Relaxed structures: P4/nmm LaOCl(001) on F-43m SiGe(110)

4 cells of LaOCl(001) on 3 of SiGe(110), with [110] along [001]; the film is strained by +1.2% and −4.6% in the plane and +2.3% along its normal. The learned potential PET-MAD placed the film on the substrate, for up to three pairs of terminations. DFT then relaxed up to 6 Å on each side of the interface, with the rest of the substrate held and the rest of the film rigid, and the same atoms of each slab alone.

The interface (24 Cl, 36 Ge, 6 H, 24 La, 24 O and 36 Si atoms), relaxed in r2SCAN+rVV10:
150
Lattice="0 5.5305 0 -11.7319 0 0 0 0 60.48" pbc="T T F"
H -11.718 0.519 7.733
H -7.808 0.519 7.733
H -3.897 0.519 7.733
H -9.77 3.64 7.703
H -5.859 3.64 7.703
H -1.949 3.64 7.703
Si -11.725 1.399 8.94
Si -7.814 1.399 8.94
Si -3.903 1.399 8.94
Ge -9.769 2.748 8.956
Ge -5.858 2.748 8.956
Ge -1.948 2.748 8.956
Ge -11.725 0.002 10.876
Ge -7.814 0.002 10.876
Ge -3.903 0.002 10.876
Si -9.771 4.153 10.875
Si -5.86 4.153 10.875
Si -1.95 4.153 10.875
Si -11.729 1.384 12.828
Si -7.819 1.384 12.828
Si -3.908 1.384 12.828
Ge -9.773 2.767 12.83
Ge -5.862 2.767 12.83
Ge -1.952 2.767 12.83
Ge -7.821 0 14.784
Ge -3.911 0 14.784
Ge 0 0 14.784
Si -9.777 4.148 14.784
Si -5.866 4.148 14.784
Si -1.955 4.148 14.784
Si -7.821 1.383 16.739
Si -3.911 1.383 16.739
Si 0 1.383 16.739
Ge -9.777 2.765 16.739
Ge -5.866 2.765 16.739
Ge -1.955 2.765 16.739
Ge -7.821 0 18.695
Ge -3.911 0 18.695
Ge 0 0 18.695
Si -9.777 4.148 18.695
Si -5.866 4.148 18.695
Si -1.955 4.148 18.695
Si -7.821 1.383 20.65
Si -3.911 1.383 20.65
Si 0 1.383 20.65
Ge -9.777 2.765 20.65
Ge -5.866 2.765 20.65
Ge -1.955 2.765 20.65
Ge -7.821 0 22.605
Ge -3.911 0 22.605
Ge 0 0 22.605
Si -9.777 4.148 22.605
Si -5.866 4.148 22.605
Si -1.955 4.148 22.605
Si -7.821 1.383 24.561
Si -3.911 1.383 24.561
Si 0 1.383 24.561
Ge -9.777 2.765 24.561
Ge -5.866 2.765 24.561
Ge -1.955 2.765 24.561
Ge -7.797 0.009 26.523
Ge -3.935 0.01 26.524
Ge 0 0.005 26.525
Si -5.866 4.138 26.494
Si -9.762 4.159 26.521
Si -1.97 4.16 26.522
Ge -9.733 2.679 28.446
Ge -1.997 2.68 28.446
Si -7.77 1.32 28.531
Si -3.961 1.321 28.531
Si 0 1.385 28.494
Ge -5.866 2.796 28.493
Si -9.699 4.535 29.863
Si -2.036 4.535 29.863
Si -5.866 4.615 30.026
Ge -0.001 0.04 30.465
Ge -7.853 0.243 30.745
Ge -3.88 0.246 30.745
Cl -8.843 3.659 33.443
Cl -2.894 3.658 33.443
Cl -5.868 0.946 33.535
Cl -0.003 0.962 33.558
La -8.801 0.921 34.868
La -2.935 0.921 34.868
La -5.868 3.686 34.886
La -0.002 3.688 34.896
O -10.262 2.305 36.133
O -7.337 2.305 36.122
O -4.399 2.305 36.122
O -1.475 2.305 36.133
O -10.263 5.07 36.125
O -7.337 5.066 36.117
O -4.4 5.066 36.117
O -1.474 5.07 36.125
La -5.868 0.92 37.359
La -0.002 0.922 37.365
La -8.801 3.686 37.37
La -2.936 3.686 37.37
Cl -8.801 0.921 38.727
Cl -2.935 0.921 38.727
Cl -5.868 3.686 38.727
Cl -0.002 3.686 38.727
Cl -5.868 0.92 40.569
Cl -0.002 0.92 40.569
Cl -8.801 3.686 40.569
Cl -2.935 3.686 40.569
La -8.803 0.92 41.926
La -2.937 0.92 41.926
La -5.87 3.686 41.926
La -0.004 3.686 41.926
O -10.269 2.304 43.17
O -7.339 2.304 43.168
O -4.403 2.304 43.17
O -1.473 2.304 43.168
O -10.272 5.069 43.168
O -7.336 5.069 43.17
O -4.406 5.069 43.168
O -1.47 5.069 43.17
La -5.87 0.923 44.414
La -0.004 0.923 44.414
La -8.803 3.688 44.414
La -2.937 3.688 44.414
Cl -8.801 0.921 45.772
Cl -2.935 0.921 45.772
Cl -5.868 3.686 45.772
Cl -0.002 3.686 45.772
Cl -5.868 0.92 47.614
Cl -0.002 0.92 47.614
Cl -8.801 3.686 47.614
Cl -2.935 3.686 47.614
La -8.805 0.922 48.988
La -2.939 0.922 48.988
La -5.872 3.687 48.988
La -0.006 3.687 48.988
O -10.266 2.304 50.23
O -7.337 2.305 50.229
O -4.4 2.304 50.23
O -1.471 2.305 50.229
O -10.27 5.07 50.229
O -7.333 5.069 50.23
O -4.404 5.07 50.229
O -1.467 5.069 50.23
La -5.87 0.922 51.474
La -0.004 0.922 51.474
La -8.803 3.687 51.474
La -2.937 3.687 51.474
Cl -8.803 0.921 52.917
Cl -2.937 0.921 52.917
Cl -5.87 3.686 52.917
Cl -0.004 3.686 52.917

The strained slab of P4/nmm LaOCl(001) alone (24 Cl, 24 La and 24 O atoms), relaxed in r2SCAN+rVV10:
72
Lattice="0 5.5305 0 -11.7319 0 0 0 0 33.6" pbc="T T F"
Cl -5.869 0.893 7.075
Cl -0.003 0.893 7.075
Cl -8.802 3.658 7.075
Cl -2.936 3.658 7.075
La -8.803 0.893 8.506
La -2.937 0.893 8.506
La -5.87 3.658 8.506
La -0.004 3.658 8.506
O -10.269 2.276 9.751
O -7.336 2.276 9.75
O -4.403 2.276 9.751
O -1.47 2.276 9.75
O -10.269 5.041 9.75
O -7.336 5.041 9.751
O -4.403 5.041 9.75
O -1.47 5.041 9.751
La -5.869 0.893 10.995
La -0.003 0.893 10.995
La -8.802 3.658 10.995
La -2.936 3.658 10.995
Cl -8.802 0.893 12.358
Cl -2.936 0.893 12.358
Cl -5.869 3.658 12.358
Cl -0.003 3.658 12.358
Cl -5.869 0.892 14.2
Cl -0.003 0.892 14.2
Cl -8.802 3.657 14.2
Cl -2.936 3.657 14.2
La -8.804 0.892 15.557
La -2.938 0.892 15.557
La -5.871 3.657 15.557
La -0.005 3.657 15.557
O -10.27 2.275 16.802
O -7.339 2.276 16.799
O -4.404 2.275 16.802
O -1.473 2.276 16.799
O -10.272 5.041 16.799
O -7.337 5.041 16.802
O -4.406 5.041 16.799
O -1.471 5.041 16.802
La -5.87 0.894 18.045
La -0.004 0.894 18.045
La -8.803 3.659 18.045
La -2.937 3.659 18.045
Cl -8.802 0.893 19.404
Cl -2.936 0.893 19.404
Cl -5.869 3.658 19.404
Cl -0.003 3.658 19.404
Cl -5.869 0.892 21.245
Cl -0.003 0.892 21.245
Cl -8.802 3.657 21.245
Cl -2.936 3.657 21.245
La -8.806 0.893 22.619
La -2.94 0.893 22.619
La -5.873 3.659 22.619
La -0.007 3.659 22.619
O -10.267 2.275 23.861
O -7.338 2.276 23.86
O -4.401 2.275 23.861
O -1.472 2.276 23.86
O -10.271 5.041 23.86
O -7.334 5.04 23.861
O -4.405 5.041 23.86
O -1.468 5.04 23.861
La -5.87 0.893 25.105
La -0.004 0.893 25.105
La -8.803 3.658 25.105
La -2.937 3.658 25.105
Cl -8.803 0.892 26.548
Cl -2.937 0.892 26.548
Cl -5.87 3.657 26.548
Cl -0.004 3.657 26.548
